Relaxed structures: Pm-3m CoGa(110) on Fm-3m SrO(100)

6 cells of CoGa(110) on 5 of SrO(100), with [001] along [01-3]; the film is strained by +1.5% and −4.3% in the plane and +1.7% along its normal. The learned potential PET-MAD placed the film on the substrate, for up to three pairs of terminations. DFT then relaxed up to 6 Å on each side of the interface, with the rest of the substrate held and the rest of the film rigid, and the same atoms of each slab alone.

The interface (36 Co, 36 Ga, 35 O and 35 Sr atoms), relaxed in r2SCAN+rVV10:
142
Lattice="3.6408 7.2816 0 -7.2816 3.6408 0 0 0 43.2" pbc="T T F"
Sr 0 0 7.127
Sr -3.641 3.641 7.127
Sr 0 3.641 7.127
Sr -3.641 7.282 7.127
Sr 0 7.282 7.127
O -1.821 1.816 7.198
O -5.462 5.457 7.198
O -1.822 5.457 7.198
O 1.819 5.457 7.198
O -1.822 9.098 7.198
O -0.001 0.001 9.678
Sr -1.82 1.822 9.677
O -3.642 3.642 9.678
O -0.001 3.642 9.678
Sr -5.461 5.463 9.677
Sr -1.82 5.463 9.677
Sr 1.821 5.463 9.677
O -3.642 7.283 9.678
O -0.001 7.283 9.678
Sr -1.82 9.104 9.677
Sr 0 0 12.258
O -1.82 1.82 12.258
Sr -3.641 3.641 12.258
Sr 0 3.641 12.258
O -5.461 5.461 12.258
O -1.82 5.461 12.258
O 1.82 5.461 12.258
Sr -3.641 7.282 12.258
Sr 0 7.282 12.258
O -1.82 9.102 12.258
O 0 0 14.833
Sr -1.82 1.82 14.833
O -3.641 3.641 14.833
O 0 3.641 14.833
Sr -5.461 5.461 14.833
Sr -1.82 5.461 14.833
Sr 1.82 5.461 14.833
O -3.641 7.282 14.833
O 0 7.282 14.833
Sr -1.82 9.102 14.833
Sr 0 0 17.407
O -1.82 1.82 17.407
Sr -3.641 3.641 17.407
Sr 0 3.641 17.407
O -5.461 5.461 17.407
O -1.82 5.461 17.407
O 1.82 5.461 17.407
Sr -3.641 7.282 17.407
Sr 0 7.282 17.407
O -1.82 9.102 17.407
Sr -1.822 1.811 19.96
O -3.639 3.639 19.973
O 0.02 3.671 20.006
Sr -5.457 5.468 19.96
Sr -1.818 5.472 19.97
Sr 1.822 5.46 19.982
O 3.624 7.248 20.006
O -3.67 7.305 20.009
O 0.033 7.255 20.009
Sr -1.82 9.088 19.97
O -1.809 1.822 22.388
O -5.468 5.455 22.387
O -1.819 5.464 22.407
O -1.815 9.093 22.407
Sr -3.639 3.639 22.511
Sr -0.095 3.6 22.558
Sr -7.182 3.677 22.556
Sr -3.608 7.203 22.616
Sr -0.025 7.354 22.617
O 1.826 5.456 22.911
Ga 1.831 5.45 24.846
Ga -4.263 2.369 25.628
Ga -2.99 4.883 25.627
Ga -0.631 0.56 25.691
Ga 0.662 3.051 25.687
Ga -1.806 7.266 25.651
Co -1.82 2.714 25.828
Co -5.432 4.538 25.829
Co -0.523 5.165 25.832
Co -3.089 9.368 25.831
Co -4.226 7.023 25.872
Co 0.613 7.512 25.873
Ga -2.418 1.498 27.78
Co 0.016 1.805 27.805
Ga -6.056 3.313 27.763
Co -3.625 3.625 27.798
Ga -1.195 3.937 27.763
Co 1.233 4.236 27.842
Ga -4.832 5.753 27.78
Co -2.406 6.055 27.831
Ga 0.029 6.34 27.798
Co 2.439 6.654 27.842
Ga -3.639 8.192 27.797
Co -1.204 8.477 27.831
Ga -0.591 0.59 29.812
Ga -4.231 2.414 29.814
Co -1.803 2.716 29.823
Ga 0.623 3.019 29.812
Co -5.447 4.534 29.823
Ga -3.019 4.836 29.814
Co -0.595 5.138 29.841
Ga 1.836 5.445 29.83
Co -4.23 6.958 29.841
Ga -1.804 7.266 29.821
Co 0.622 7.573 29.841
Co -3.014 9.393 29.841
Co 0.016 1.804 31.847
Co -3.625 3.624 31.847
Co 1.23 4.231 31.847
Co -2.411 6.052 31.847
Co 2.443 6.658 31.847
Co -1.197 8.479 31.847
Ga -2.411 1.501 31.871
Ga -6.052 3.322 31.871
Ga -1.197 3.929 31.871
Ga -4.838 5.749 31.871
Ga 0.016 6.356 31.871
Ga -3.625 8.176 31.871
Ga -0.592 0.592 33.886
Ga -4.232 2.412 33.886
Co -1.806 2.714 33.861
Ga 0.622 3.019 33.886
Co -5.447 4.534 33.861
Ga -3.019 4.839 33.886
Co -0.592 5.141 33.861
Ga 1.836 5.446 33.886
Co -4.233 6.961 33.861
Ga -1.805 7.266 33.886
Co 0.621 7.568 33.861
Co -3.02 9.388 33.861
Co 0.018 1.804 35.805
Co -3.622 3.625 35.805
Co 1.232 4.232 35.805
Co -2.409 6.052 35.805
Co 2.446 6.659 35.805
Co -1.195 8.479 35.805
Ga -2.409 1.501 36.097
Ga -6.05 3.321 36.097
Ga -1.196 3.928 36.097
Ga -4.836 5.748 36.097
Ga 0.018 6.355 36.097
Ga -3.623 8.175 36.097

The strained slab of Pm-3m CoGa(110) alone (36 Co and 36 Ga atoms), relaxed in r2SCAN+rVV10:
72
Lattice="3.6408 7.2816 0 -7.2816 3.6408 0 0 0 24" pbc="T T F"
Ga -1.795 7.26 6.749
Ga -0.582 0.586 6.751
Ga -4.224 2.406 6.75
Ga 0.632 3.014 6.754
Ga -3.009 4.833 6.75
Ga 1.846 5.441 6.751
Co -1.797 2.708 7.044
Co -5.436 4.53 7.043
Co -0.581 5.137 7.043
Co -4.222 6.957 7.044
Co 0.633 7.564 7.044
Co -3.009 9.383 7.043
Ga -2.406 1.496 8.964
Co 0.021 1.797 8.99
Ga -6.046 3.317 8.962
Co -3.62 3.618 8.989
Ga -1.192 3.923 8.962
Co 1.234 4.225 8.989
Ga -4.833 5.744 8.963
Co -2.407 6.045 8.989
Ga 0.021 6.351 8.963
Co 2.449 6.652 8.991
Ga -3.62 8.171 8.964
Co -1.193 8.472 8.99
Ga -0.585 0.585 10.977
Ga -4.226 2.405 10.977
Co -1.799 2.709 11.004
Ga 0.629 3.012 10.977
Co -5.439 4.529 11.004
Ga -3.012 4.833 10.977
Co -0.585 5.136 11.004
Ga 1.842 5.44 10.977
Co -4.226 6.956 11.004
Ga -1.799 7.26 10.978
Co 0.628 7.563 11.005
Co -3.013 9.383 11.004
Ga -2.404 1.495 13.024
Co 0.024 1.797 13
Ga -6.044 3.315 13.024
Co -3.617 3.618 13
Ga -1.19 3.922 13.024
Co 1.237 4.225 13
Ga -4.831 5.742 13.024
Co -2.404 6.045 13
Ga 0.024 6.349 13.024
Co 2.451 6.652 13
Ga -3.617 8.17 13.024
Co -1.19 8.472 13
Ga -0.584 0.585 15.039
Ga -4.225 2.406 15.039
Co -1.799 2.707 15.015
Ga 0.629 3.012 15.039
Co -5.439 4.527 15.015
Ga -3.011 4.833 15.039
Co -0.585 5.134 15.015
Ga 1.843 5.439 15.039
Co -4.226 6.955 15.015
Ga -1.798 7.26 15.039
Co 0.629 7.561 15.015
Co -3.012 9.382 15.015
Co 0.026 1.798 16.958
Co -3.615 3.618 16.958
Co 1.239 4.225 16.958
Co -2.401 6.045 16.958
Co 2.453 6.652 16.958
Co -1.188 8.473 16.958
Ga -2.402 1.494 17.25
Ga -6.043 3.315 17.25
Ga -1.188 3.921 17.25
Ga -4.829 5.742 17.25
Ga 0.025 6.348 17.25
Ga -3.615 8.169 17.25
